Relaxed structures: P3121 GaPO4(0001) on Fm-3m K2SiF6(111)

4 cells of GaPO4(0001) on 3 of K2SiF6(111), with [1-210] along [1-21]; the film is strained by +0.0% and +0.0% in the plane and +0.5% along its normal. The learned potential PET-MAD placed the film on the substrate, for up to three pairs of terminations. DFT then relaxed up to 6 Å on each side of the interface, with the rest of the substrate held and the rest of the film rigid, and the same atoms of each slab alone.

The interface (72 F, 24 Ga, 24 K, 96 O, 24 P and 12 Si atoms), relaxed in r2SCAN+rVV10:
252
Lattice="0 9.6813 0 -8.3842 -4.8406 0 0 0 53.76" pbc="T T F"
K -5.592 3.221 7.058
K -0.003 3.221 7.058
K -2.798 8.062 7.058
F -5.595 -1.397 7.162
F -6.801 0.693 7.163
F -4.388 0.691 7.161
F -1.211 0.693 7.163
F -2.8 3.443 7.162
F -7.183 5.531 7.161
F -4.006 5.533 7.163
F -1.593 5.531 7.161
F -0.005 8.284 7.162
Si -5.594 -0.004 8.118
Si -2.799 4.837 8.118
Si -0.004 9.677 8.118
F -6.79 -0.694 9.112
F -4.398 -0.695 9.111
F -1.2 -0.694 9.112
F -5.593 1.377 9.111
F -0.004 1.377 9.111
F -7.193 4.145 9.111
F -3.995 4.147 9.112
F -1.603 4.145 9.111
F -2.799 6.218 9.111
K -2.797 1.609 9.326
K -5.592 6.449 9.326
K -0.002 6.449 9.326
K -5.59 0 11.619
K 0 0 11.619
K -2.795 4.841 11.619
F -6.791 -2.533 11.779
F -4.388 -2.533 11.779
F -2.795 0.226 11.779
F -7.183 2.307 11.779
F -3.996 2.307 11.779
F -1.593 2.307 11.779
F -5.59 5.067 11.779
F 0 5.067 11.779
F -1.201 7.148 11.779
Si -5.59 -3.227 12.76
Si -2.795 1.614 12.76
Si 0 6.454 12.76
F -6.791 -3.921 13.741
F -5.59 -1.84 13.741
F -7.183 0.92 13.741
F -3.996 0.92 13.741
F -1.593 0.92 13.741
F -2.795 3.001 13.741
F -4.388 5.761 13.741
F -1.201 5.761 13.741
F 0 7.841 13.741
K -2.795 -1.614 13.901
K -5.59 3.227 13.901
K 0 3.227 13.901
K -5.59 -3.227 16.183
K -2.795 1.614 16.183
K 0 6.454 16.183
F -7.183 -0.92 16.343
F -3.996 -0.92 16.343
F -1.593 -0.92 16.343
F -5.59 1.84 16.343
F 0 1.84 16.343
F -6.791 3.921 16.343
F -4.388 3.921 16.343
F -1.201 3.921 16.343
F -2.795 6.681 16.343
Si -2.795 -1.614 17.324
Si -5.59 3.227 17.324
Si 0 3.227 17.324
F -7.183 -2.307 18.305
F -3.996 -2.307 18.305
F -2.795 -0.226 18.305
F -6.791 2.534 18.305
F -4.388 2.534 18.305
F -1.201 2.534 18.305
F -5.59 4.614 18.305
F 0 4.614 18.305
F -1.593 7.374 18.305
K -5.59 0 18.465
K 0 0 18.465
K -2.795 4.841 18.465
K -8.361 -1.697 20.729
F -6.726 0.739 20.772
F -7.234 -4.094 20.874
F -1.229 0.683 20.852
F -8.346 3.487 20.884
K -5.638 3.53 20.855
K -2.668 7.899 20.934
F -5.656 -1.327 21.007
F -1.818 5.448 21.04
F -4.123 0.318 21.44
F -3.169 3.527 21.608
Si -0.026 0.019 21.882
Si -5.688 0.115 21.854
F -3.944 5.676 22.164
Si -2.527 4.859 22.443
F -5.6 1.565 22.652
F -1.221 -0.675 22.812
F -0.087 1.435 22.808
F -1.198 3.939 22.803
F -7.19 4.24 22.869
F -6.366 -0.602 23.113
K -2.721 1.599 23.314
F -1.987 6.069 23.466
F -3.284 4.135 23.994
F -3.433 -0.729 24.362
K -6.628 -3.243 24.613
K -7.36 1.99 24.565
O -4.784 1.938 25.347
O -0.941 4.231 25.583
Ga -2.648 4.85 25.625
O -4.239 6.142 25.614
O -0.753 8.865 25.686
Ga -2.502 -0.45 25.832
O -6.978 -1.24 26.218
O -2.59 1.307 26.374
O -6.749 3.825 26.378
P -3.983 1.991 26.577
P -8.214 -0.584 26.704
P -8.077 4.292 26.837
O -2.235 6.324 26.828
P -3.716 6.73 26.929
O -3.62 3.528 26.995
O -8.067 -3.867 27.112
O -3.724 -1.364 27.092
O -7.928 0.905 27.088
O -4.603 1.358 27.864
O -0.489 3.633 27.975
O -4.471 6.153 28.125
O -0.308 8.452 28.09
Ga -0.142 6.693 28.519
Ga -4.442 -0.294 28.62
Ga -0.182 1.953 28.555
Ga -4.354 4.353 28.571
O -5.883 -1.189 29.214
O -1.706 1.215 29.226
O -5.865 3.635 29.224
O -1.666 6.082 29.285
O -7.423 -2.962 29.989
O -3.256 -0.53 29.982
O -7.412 1.848 29.996
O -3.227 4.275 30
P -6.248 -2.084 30.423
P -2.053 0.336 30.426
P -6.258 2.749 30.423
P -2.052 5.172 30.435
O -5.114 1.8 30.838
O -0.921 4.22 30.838
O -5.114 6.64 30.838
O -0.921 9.061 30.838
O -6.598 -1.182 31.62
O -2.406 1.239 31.62
O -6.598 3.659 31.62
O -2.406 6.079 31.62
Ga -8.176 -0.566 32.276
Ga -3.984 1.855 32.276
Ga -8.176 4.275 32.276
Ga -3.984 6.695 32.276
O -7.998 -3.72 32.919
O -3.806 -1.299 32.919
O -7.998 1.121 32.919
O -3.806 3.541 32.919
O -4.508 0.934 33.765
O -0.316 3.355 33.765
O -4.508 5.775 33.765
O -0.316 8.195 33.765
P -4.363 -0.551 34.133
P -0.171 1.869 34.133
P -4.363 4.29 34.133
P -0.171 6.71 34.133
O -5.747 -1.083 34.539
O -1.554 1.337 34.539
O -5.747 3.757 34.539
O -1.554 6.178 34.539
O -7.588 -3.147 35.312
O -3.396 -0.727 35.312
O -7.588 1.694 35.312
O -3.396 4.114 35.312
Ga -6.268 -2.09 35.976
Ga -2.076 0.33 35.976
Ga -6.268 2.751 35.976
Ga -2.076 5.171 35.976
O -4.892 1.757 36.616
O -0.7 4.178 36.616
O -4.892 6.598 36.616
O -0.7 9.018 36.616
O -6.8 -1.171 37.462
O -2.608 1.249 37.462
O -6.8 3.67 37.462
O -2.608 6.09 37.462
P -8.16 -0.556 37.832
P -3.967 1.864 37.832
P -8.16 4.285 37.832
P -3.967 6.705 37.832
O -7.928 -3.932 38.234
O -3.735 -1.512 38.234
O -7.928 0.909 38.234
O -3.735 3.329 38.234
O -4.604 1.114 39.009
O -0.412 3.534 39.009
O -4.604 5.954 39.009
O -0.412 8.375 39.009
Ga -4.35 -0.559 39.669
Ga -0.158 1.861 39.669
Ga -4.35 4.281 39.669
Ga -0.158 6.701 39.669
O -5.9 -1.248 40.311
O -1.708 1.172 40.311
O -5.9 3.592 40.311
O -1.708 6.012 40.311
O -7.478 -2.975 41.155
O -3.286 -0.555 41.155
O -7.478 1.866 41.155
O -3.286 4.286 41.155
P -6.266 -2.105 41.526
P -2.074 0.315 41.526
P -6.266 2.735 41.526
P -2.074 5.156 41.526
O -0.918 4.246 41.928
O -0.918 9.086 41.928
O -5.11 1.853 42.02
O -5.11 6.694 42.02
O -6.646 -1.179 42.699
O -2.418 1.236 42.696
O -6.646 3.662 42.699
O -2.418 6.077 42.696
Ga -8.215 -0.565 43.391
Ga -8.215 4.275 43.391
Ga -3.921 1.835 43.478
Ga -3.921 6.676 43.478
O -7.944 -3.7 44.098
O -7.944 1.14 44.098
O -3.766 -1.331 44.172
O -3.766 3.509 44.172
O -4.986 0.784 44.728
O -0.558 3.323 44.746
O -4.986 5.624 44.728
O -0.558 8.163 44.746
P -0.621 1.851 45.204
P -0.621 6.691 45.204
O -1.956 1.262 45.29
O -1.956 6.102 45.29
Ga -6.48 -3.153 45.391
O -5.973 -1.405 45.372
P -4.556 -0.728 45.361
Ga -6.48 1.687 45.391
O -5.973 3.436 45.372
P -4.556 4.112 45.361
O -8.005 -3.169 46.411
O -8.005 1.672 46.411
O -3.941 -0.549 46.661
O -3.941 4.292 46.661

The strained slab of P3121 GaPO4(0001) alone (24 Ga, 96 O and 24 P atoms), relaxed in r2SCAN+rVV10:
144
Lattice="0 9.6813 0 -8.3842 -4.8406 0 0 0 34.56" pbc="T T F"
O -4.014 -1.895 6.632
O -7.776 0.137 6.805
O -1.579 -0.18 7.073
O -3.671 1.612 7.113
O -7.985 3.207 7.063
Ga -3.44 -0.168 7.153
Ga -0.413 6.42 7.343
O -2.218 6.354 7.649
P -0.372 9.106 7.919
P -3.527 7.113 7.951
P -7.16 -0.209 8.212
O -5.661 -0.021 8.273
O -7.92 -4.238 8.377
P -3.255 2.307 8.462
O -1.754 2.483 8.544
O -3.942 3.68 8.477
O -7.626 -1.525 8.736
O -4.478 6.233 8.743
O -3.329 -1.247 8.8
O -7.94 0.981 8.999
O -0.807 8.305 9.19
O -3.879 1.497 9.611
Ga -0.169 1.944 9.591
Ga -3.951 4.828 9.885
Ga -4.383 -0.208 10.03
Ga -8.145 2.409 10.211
O -6.497 3.011 10.524
O -2.322 5.406 10.523
O -5.767 -1.107 10.703
O -1.46 1.188 10.683
O -7.365 -2.9 11.175
O -3.194 -0.513 11.411
O -4.578 4.125 11.469
O -0.4 6.505 11.675
P -6.223 -2.087 11.785
P -1.993 0.343 11.811
P -5.713 3.148 11.835
P -1.566 5.525 11.851
O -5.09 1.773 12.23
O -0.898 4.194 12.23
O -5.09 6.614 12.23
O -0.898 9.034 12.23
O -6.575 -1.208 13.013
O -2.382 1.212 13.013
O -6.575 3.632 13.013
O -2.382 6.053 13.013
Ga -8.153 -0.592 13.668
Ga -3.961 1.828 13.668
Ga -8.153 4.249 13.668
Ga -3.961 6.669 13.668
O -7.975 -3.746 14.312
O -3.783 -1.326 14.312
O -7.975 1.095 14.312
O -3.783 3.515 14.312
O -4.485 0.908 15.158
O -0.292 3.328 15.158
O -4.485 5.749 15.158
O -0.292 8.169 15.158
P -4.34 -0.577 15.526
P -0.148 1.843 15.526
P -4.34 4.263 15.526
P -0.148 6.684 15.526
O -5.723 -1.11 15.931
O -1.531 1.311 15.931
O -5.723 3.731 15.931
O -1.531 6.151 15.931
O -7.565 -3.173 16.704
O -3.373 -0.753 16.704
O -7.565 1.667 16.704
O -3.373 4.088 16.704
Ga -6.245 -2.116 17.368
Ga -2.052 0.304 17.368
Ga -6.245 2.724 17.368
Ga -2.052 5.145 17.368
O -4.869 1.731 18.008
O -0.677 4.151 18.008
O -4.869 6.572 18.008
O -0.677 8.992 18.008
O -6.777 -1.197 18.854
O -2.585 1.223 18.854
O -6.777 3.643 18.854
O -2.585 6.064 18.854
P -8.136 -0.582 19.224
P -3.944 1.838 19.224
P -8.136 4.258 19.224
P -3.944 6.679 19.224
O -7.904 -3.958 19.626
O -3.712 -1.538 19.626
O -7.904 0.883 19.626
O -3.712 3.303 19.626
O -4.581 1.087 20.401
O -0.389 3.508 20.401
O -4.581 5.928 20.401
O -0.389 8.348 20.401
Ga -4.327 -0.586 21.061
Ga -0.135 1.835 21.061
Ga -4.327 4.255 21.061
Ga -0.135 6.675 21.061
O -5.877 -1.275 21.703
O -1.685 1.145 21.703
O -5.877 3.566 21.703
O -1.685 5.986 21.703
O -7.454 -3.001 22.547
O -3.262 -0.581 22.547
O -7.454 1.84 22.547
O -3.262 4.26 22.547
P -6.243 -2.132 22.918
P -2.051 0.289 22.918
P -6.243 2.709 22.918
P -2.051 5.129 22.918
O -0.894 4.219 23.32
O -0.894 9.06 23.32
O -5.086 1.827 23.412
O -5.086 6.668 23.412
O -6.623 -1.205 24.091
O -2.395 1.21 24.088
O -6.623 3.636 24.091
O -2.395 6.05 24.088
Ga -8.191 -0.592 24.784
Ga -8.191 4.249 24.784
Ga -3.897 1.809 24.87
Ga -3.897 6.649 24.87
O -7.92 -3.727 25.49
O -7.92 1.114 25.49
O -3.743 -1.358 25.565
O -3.743 3.483 25.565
O -4.962 0.757 26.12
O -0.535 3.296 26.138
O -4.962 5.598 26.12
O -0.535 8.137 26.138
P -0.597 1.824 26.596
P -0.597 6.665 26.596
O -1.933 1.235 26.682
O -1.933 6.076 26.682
Ga -6.457 -3.18 26.783
O -5.95 -1.431 26.764
P -4.533 -0.755 26.753
Ga -6.457 1.661 26.783
O -5.95 3.41 26.764
P -4.533 4.086 26.753
O -7.981 -3.195 27.803
O -7.981 1.646 27.803
O -3.917 -0.575 28.053
O -3.917 4.266 28.053
